Relaxed crystal structures

Zr16InC8Te7 (P-6m2), relaxed in r2SCAN:
{"group": "P-6m2", "cell": {"a": 7.061, "c": 13.51}, "sites": [["In", "1a", 0, 0, 0], ["Te", "3j", 0.5002, 0.4998, 0], ["Zr", "6n", 0.1679, 0.8321, 0.1655], ["Zr", "2i", "2/3", "1/3", 0.164], ["C", "6n", 0.8337, 0.1663, 0.2523], ["C", "2h", "1/3", "2/3", 0.2533], ["Zr", "2g", 0, 0, 0.3404], ["Zr", "6n", 0.5002, 0.4998, 0.341], ["Te", "3k", 0.1666, 0.8334, 0.5], ["Te", "1f", "2/3", "1/3", 0.5]]}

Zr16C8Te7I (P-6m2), relaxed in r2SCAN:
{"group": "P-6m2", "cell": {"a": 7.131, "c": 13.307}, "sites": [["I", "1a", 0, 0, 0], ["Te", "3j", 0.4995, 0.5005, 0], ["Zr", "6n", 0.1689, 0.8311, 0.1643], ["Zr", "2i", "2/3", "1/3", 0.1622], ["C", "6n", 0.8332, 0.1668, 0.2505], ["C", "2h", "1/3", "2/3", 0.2511], ["Zr", "2g", 0, 0, 0.3384], ["Zr", "6n", 0.5003, 0.4997, 0.3391], ["Te", "3k", 0.1665, 0.8335, 0.5], ["Te", "1f", "2/3", "1/3", 0.5]]}

Zr16PbC8Te7 (P-6m2), relaxed in r2SCAN:
{"group": "P-6m2", "cell": {"a": 7.08, "c": 13.47}, "sites": [["Pb", "1a", 0, 0, 0], ["Te", "3j", 0.5002, 0.4998, 0], ["Zr", "6n", 0.168, 0.832, 0.1653], ["Zr", "2i", "2/3", "1/3", 0.1639], ["C", "6n", 0.8339, 0.1661, 0.252], ["C", "2h", "1/3", "2/3", 0.2529], ["Zr", "2g", 0, 0, 0.3402], ["Zr", "6n", 0.5004, 0.4996, 0.3407], ["Te", "3k", 0.1666, 0.8334, 0.5], ["Te", "1f", "2/3", "1/3", 0.5]]}

Zr16PbC8BiTe6 (Amm2), relaxed in r2SCAN:
{"group": "Amm2", "cell": {"a": 13.553, "b": 7.059, "c": 12.268}, "sites": [["Pb", "2a", 0, 0, 0.0003], ["Bi", "2a", 0, 0, 0.5009], ["Te", "4d", 0, 0.2499, 0.2502], ["Zr", "4c", 0.1664, 0, 0.168], ["Zr", "4c", 0.1653, 0, 0.6675], ["Zr", "8f", 0.1669, 0.2485, 0.4154], ["C", "4c", 0.2534, 0, 0.8339], ["C", "4c", 0.2537, 0, 0.3334], ["C", "8f", 0.2529, 0.2496, 0.0832], ["Zr", "4c", 0.3412, 0, 0.0001], ["Zr", "4c", 0.3414, 0, 0.5002], ["Zr", "8f", 0.3418, 0.2502, 0.25], ["Te", "2b", 0.5, 0, 0.1665], ["Te", "2b", 0.5, 0, 0.6665], ["Te", "4e", 0.5, 0.2499, 0.4165]]}

Zr16TlPbC8Te6 (Amm2), relaxed in r2SCAN:
{"group": "Amm2", "cell": {"a": 13.714, "b": 7.056, "c": 12.124}, "sites": [["Pb", "2a", 0, 0, -0.0035], ["Tl", "2a", 0, 0, 0.4969], ["Te", "4d", 0, 0.2498, 0.2483], ["Zr", "4c", 0.1686, 0, 0.1679], ["Zr", "4c", 0.1691, 0, 0.6673], ["Zr", "8f", 0.1699, 0.2499, 0.4161], ["C", "4c", 0.2553, 0, 0.833], ["C", "4c", 0.2554, 0, 0.3329], ["C", "8f", 0.2547, 0.2498, 0.0833], ["Zr", "4c", 0.3427, 0, -0.0003], ["Zr", "4c", 0.3428, 0, 0.4996], ["Zr", "8f", 0.3429, 0.2502, 0.25], ["Te", "2b", 0.5, 0, 0.1669], ["Te", "2b", 0.5, 0, 0.6669], ["Te", "4e", 0.5, 0.2499, 0.417]]}

Zr16TlPbC8Te6 (Amm2), relaxed in PBEsol:
{"group": "Amm2", "cell": {"a": 13.642, "b": 6.963, "c": 11.953}, "sites": [["Pb", "2a", 0, 0, -0.0032], ["Tl", "2a", 0, 0, 0.4972], ["Te", "4d", 0, 0.2498, 0.249], ["Zr", "4c", 0.1682, 0, 0.1679], ["Zr", "4c", 0.1685, 0, 0.6676], ["Zr", "8f", 0.1697, 0.2498, 0.4157], ["C", "4c", 0.2553, 0, 0.8329], ["C", "4c", 0.2555, 0, 0.3329], ["C", "8f", 0.2545, 0.2498, 0.0832], ["Zr", "4c", 0.3431, 0, -0.0002], ["Zr", "4c", 0.3431, 0, 0.4997], ["Zr", "8f", 0.3434, 0.2502, 0.2498], ["Te", "2b", 0.5, 0, 0.167], ["Te", "2b", 0.5, 0, 0.6669], ["Te", "4e", 0.5, 0.2499, 0.4171]]}

Zr12TlPbC6Te4 (P-6), relaxed in r2SCAN:
{"group": "P-6", "cell": {"a": 6.055, "c": 13.883}, "sites": [["Te", "1a", 0, 0, 0], ["Tl", "1c", "1/3", "2/3", 0], ["Pb", "1e", "2/3", "1/3", 0], ["Zr", "6l", 0.3332, -0.0002, 0.1724], ["C", "6l", 0.6651, -0.0002, 0.257], ["Zr", "2g", 0, 0, 0.3441], ["Zr", "2h", "1/3", "2/3", 0.345], ["Zr", "2i", "2/3", "1/3", 0.3447], ["Te", "3k", 0.3333, 0.0002, 0.5]]}

Zr12TlInC6Te4 (P-6), relaxed in r2SCAN:
{"group": "P-6", "cell": {"a": 6.035, "c": 13.925}, "sites": [["Te", "1a", 0, 0, 0], ["Tl", "1c", "1/3", "2/3", 0], ["In", "1e", "2/3", "1/3", 0], ["Zr", "6l", 0.334, 0.0008, 0.1725], ["C", "6l", 0.6646, 0, 0.2574], ["Zr", "2g", 0, 0, 0.3443], ["Zr", "2h", "1/3", "2/3", 0.3452], ["Zr", "2i", "2/3", "1/3", 0.3454], ["Te", "3k", 0.3328, -0.0001, 0.5]]}

Zr12CdTlC6Te4 (P-6), relaxed in r2SCAN:
{"group": "P-6", "cell": {"a": 6.026, "c": 13.953}, "sites": [["Te", "1a", 0, 0, 0], ["Tl", "1c", "1/3", "2/3", 0], ["Cd", "1e", "2/3", "1/3", 0], ["Zr", "6l", 0.3347, 0.002, 0.1724], ["C", "6l", 0.6648, -0.0011, 0.2574], ["Zr", "2g", 0, 0, 0.3445], ["Zr", "2h", "1/3", "2/3", 0.3451], ["Zr", "2i", "2/3", "1/3", 0.3454], ["Te", "3k", 0.333, 0.0001, 0.5]]}

MgZr12TlC6Te4 (P-6), relaxed in r2SCAN:
{"group": "P-6", "cell": {"a": 6.017, "c": 14.029}, "sites": [["Te", "1a", 0, 0, 0], ["Tl", "1c", "1/3", "2/3", 0], ["Mg", "1e", "2/3", "1/3", 0], ["Zr", "6l", 0.333, 0.0005, 0.1738], ["C", "6l", 0.6648, -0.001, 0.2588], ["Zr", "2g", 0, 0, 0.3454], ["Zr", "2h", "1/3", "2/3", 0.3458], ["Zr", "2i", "2/3", "1/3", 0.3458], ["Te", "3k", 0.3332, 0.0003, 0.5]]}

MgZr12CdC6Te4 (P-6), relaxed in r2SCAN:
{"group": "P-6", "cell": {"a": 6.005, "c": 14.07}, "sites": [["Te", "1a", 0, 0, 0], ["Cd", "1c", "1/3", "2/3", 0], ["Mg", "1e", "2/3", "1/3", 0], ["Zr", "6l", 0.3332, -0.0011, 0.1742], ["C", "6l", 0.6667, -0.0001, 0.2592], ["Zr", "2g", 0, 0, 0.346], ["Zr", "2h", "1/3", "2/3", 0.3462], ["Zr", "2i", "2/3", "1/3", 0.346], ["Te", "3k", 0.3335, 0.0002, 0.5]]}

MgZr16CdC8Te6 (P-6), relaxed in r2SCAN:
{"group": "P-6", "cell": {"a": 6.047, "c": 55.479}, "sites": [["Te", "1a", 0, 0, 0], ["Cd", "1c", "1/3", "2/3", 0], ["Mg", "1e", "2/3", "1/3", 0], ["Zr", "6l", 0.3332, -0.0012, 0.044], ["C", "6l", 0.6667, -0.0001, 0.0655], ["Zr", "2g", 0, 0, 0.0874], ["Zr", "2h", "1/3", "2/3", 0.0874], ["Zr", "2i", "2/3", "1/3", 0.0874], ["Te", "6l", 0.3335, 0.0002, 0.1262], ["Zr", "2g", 0, 0, 0.1651], ["Zr", "2h", "1/3", "2/3", 0.1651], ["Zr", "2i", "2/3", "1/3", 0.1651], ["C", "6l", 0.6667, 0, 0.187], ["Zr", "6l", 0.333, -0.0012, 0.2085], ["Te", "2g", 0, 0, 0.2524], ["Cd", "2h", "1/3", "2/3", 0.2525], ["Mg", "2i", "2/3", "1/3", 0.2525], ["Zr", "6l", 0.3333, -0.0012, 0.2965], ["C", "6l", 0.6666, 0, 0.3179], ["Zr", "2g", 0, 0, 0.3398], ["Zr", "2h", "1/3", "2/3", 0.3398], ["Zr", "2i", "2/3", "1/3", 0.3398], ["Te", "6l", 0.3334, 0.0001, 0.3788], ["Zr", "2g", 0, 0, 0.4178], ["Zr", "2h", "1/3", "2/3", 0.4178], ["Zr", "2i", "2/3", "1/3", 0.4178], ["C", "6l", 0.6666, 0, 0.4394], ["Zr", "6l", 0.3333, 0, 0.4609], ["Te", "1b", 0, 0, 0.5], ["Te", "1d", "1/3", "2/3", 0.5], ["Te", "1f", "2/3", "1/3", 0.5]]}

MgZr16CdC8Te6 (Pm), relaxed in r2SCAN:
{"group": "Pm", "cell": {"a": 6.046, "b": 55.538, "c": 6.045, "beta": 120}, "sites": [["Te", "1a", 0.0009, 0, 0], ["Cd", "1a", 0.335, 0, 0.6694], ["Mg", "1a", 0.6636, 0, 0.3308], ["Zr", "2c", 0.3342, 0.0443, -0.001], ["Zr", "2c", 0.0017, 0.0441, 0.3353], ["Zr", "2c", 0.6652, 0.0442, 0.6664], ["C", "2c", 0.6668, 0.0658, 0.0002], ["C", "2c", 0.0002, 0.0658, 0.667], ["C", "2c", 0.333, 0.0658, 0.3333], ["Zr", "2c", -0.0007, 0.0874, 0.0014], ["Zr", "2c", 0.3317, 0.0876, 0.6652], ["Zr", "2c", 0.6682, 0.0875, 0.3337], ["Te", "2c", 0.333, 0.1313, 0.0003], ["Cd", "2c", -0.0008, 0.1315, 0.3321], ["Mg", "2c", 0.6683, 0.1315, 0.6681], ["Zr", "2c", -0.0002, 0.1755, 0.0011], ["Zr", "2c", 0.332, 0.1755, 0.6653], ["Zr", "2c", 0.668, 0.1755, 0.3335], ["C", "2c", 0.6667, 0.1969, -0.0001], ["C", "2c", 0, 0.1969, 0.6666], ["C", "2c", 0.3333, 0.1969, 0.3334], ["Zr", "2c", 0.3335, 0.2187, 0.0001], ["Zr", "2c", 0, 0.2188, 0.3333], ["Zr", "2c", 0.6667, 0.2187, 0.6667], ["Te", "2c", 0, 0.2578, -0.0001], ["Te", "2c", 0.3334, 0.2578, 0.6667], ["Te", "2c", 0.6666, 0.2578, 0.3334], ["Zr", "2c", 0.3334, 0.2967, 0], ["Zr", "2c", 0, 0.2967, 0.3333], ["Zr", "2c", 0.6667, 0.2967, 0.6667], ["C", "2c", 0.6667, 0.3183, 0], ["C", "2c", 0, 0.3183, 0.6667], ["C", "2c", 0.3333, 0.3183, 0.3333], ["Zr", "2c", 0.0001, 0.3398, 0], ["Zr", "2c", 0.3334, 0.3398, 0.6667], ["Zr", "2c", 0.6667, 0.3398, 0.3333], ["Te", "2c", 0.3334, 0.3789, 0], ["Te", "2c", 0.0001, 0.3789, 0.3334], ["Te", "2c", 0.6667, 0.3789, 0.6667], ["Zr", "2c", 0, 0.418, 0], ["Zr", "2c", 0.3334, 0.418, 0.6667], ["Zr", "2c", 0.6667, 0.418, 0.3334], ["C", "2c", 0.6667, 0.4394, 0], ["C", "2c", 0, 0.4394, 0.6667], ["C", "2c", 0.3333, 0.4394, 0.3333], ["Zr", "2c", 0.3334, 0.4609, 0], ["Zr", "2c", 0, 0.4609, 0.3334], ["Zr", "2c", 0.6667, 0.4609, 0.6667], ["Te", "1b", 0, 0.5, 0], ["Te", "1b", 0.3334, 0.5, 0.6667], ["Te", "1b", 0.6667, 0.5, 0.3334]]}

MgZr16HgC8Te6 (P-6), relaxed in r2SCAN:
{"group": "P-6", "cell": {"a": 6.049, "c": 55.333}, "sites": [["Te", "1a", 0, 0, 0], ["Hg", "1c", "1/3", "2/3", 0], ["Mg", "1e", "2/3", "1/3", 0], ["Zr", "6l", 0.3336, -0.0018, 0.0437], ["C", "6l", 0.6669, 0, 0.0652], ["Zr", "2g", 0, 0, 0.0871], ["Zr", "2h", "1/3", "2/3", 0.0873], ["Zr", "2i", "2/3", "1/3", 0.0872], ["Te", "6l", 0.3334, 0.0003, 0.1262], ["Zr", "2g", 0, 0, 0.1652], ["Zr", "2h", "1/3", "2/3", 0.165], ["Zr", "2i", "2/3", "1/3", 0.1651], ["C", "6l", 0.6668, 0, 0.1871], ["Zr", "6l", 0.3335, -0.0018, 0.2086], ["Te", "2g", 0, 0, 0.2522], ["Hg", "2h", "1/3", "2/3", 0.2523], ["Mg", "2i", "2/3", "1/3", 0.2523], ["Zr", "6l", 0.3338, -0.0018, 0.296], ["C", "6l", 0.6669, 0.0001, 0.3174], ["Zr", "2g", 0, 0, 0.3394], ["Zr", "2h", "1/3", "2/3", 0.3395], ["Zr", "2i", "2/3", "1/3", 0.3394], ["Te", "6l", 0.3333, 0.0001, 0.3785], ["Zr", "2g", 0, 0, 0.4176], ["Zr", "2h", "1/3", "2/3", 0.4176], ["Zr", "2i", "2/3", "1/3", 0.4176], ["C", "6l", 0.6666, 0, 0.4392], ["Zr", "6l", 0.3333, 0, 0.4608], ["Te", "1b", 0, 0, 0.5], ["Te", "1d", "1/3", "2/3", 0.5], ["Te", "1f", "2/3", "1/3", 0.5]]}

Zr12CdTlC6Te4 (Amm2), relaxed in r2SCAN:
{"group": "Amm2", "cell": {"a": 14.096, "b": 10.373, "c": 5.993}, "sites": [["Zr", "4c", 0.1644, 0, 0], ["Zr", "4c", 0.3348, 0, 0.334], ["Zr", "8f", 0.1641, 0.1664, 0.4987], ["Zr", "8f", 0.3346, 0.1675, 0.8318], ["Cd", "2a", 0, 0, 0.3321], ["Tl", "2b", 0.5, 0, 0.0001], ["C", "4c", 0.2495, 0, 0.6668], ["C", "8f", 0.2496, 0.1658, 0.1654], ["Te", "4d", 0, 0.1664, 0.8333], ["Te", "4e", 0.5, 0.1665, 0.499]]}

Zr12CdTlC6Te4 (P3), relaxed in r2SCAN:
{"group": "P3", "cell": {"a": 6.022, "c": 13.984}, "sites": [["Te", "1a", 0, 0, 0], ["Tl", "1b", "1/3", "2/3", 0.0008], ["Cd", "1c", "2/3", "1/3", 0.0007], ["Zr", "3d", 0.3356, 0.0023, 0.173], ["C", "3d", 0.6642, -0.0011, 0.2576], ["Zr", "1a", 0, 0, 0.3441], ["Zr", "1b", "1/3", "2/3", 0.3452], ["Zr", "1c", "2/3", "1/3", 0.3457], ["Te", "3d", 0.3326, -0.0001, 0.5006], ["Zr", "1a", 0, 0, 0.6552], ["Zr", "1b", "1/3", "2/3", 0.6544], ["Zr", "1c", "2/3", "1/3", 0.6539], ["C", "3d", 0.3343, -0.001, 0.7464], ["Zr", "3d", 0.6663, 0.0024, 0.8277]]}
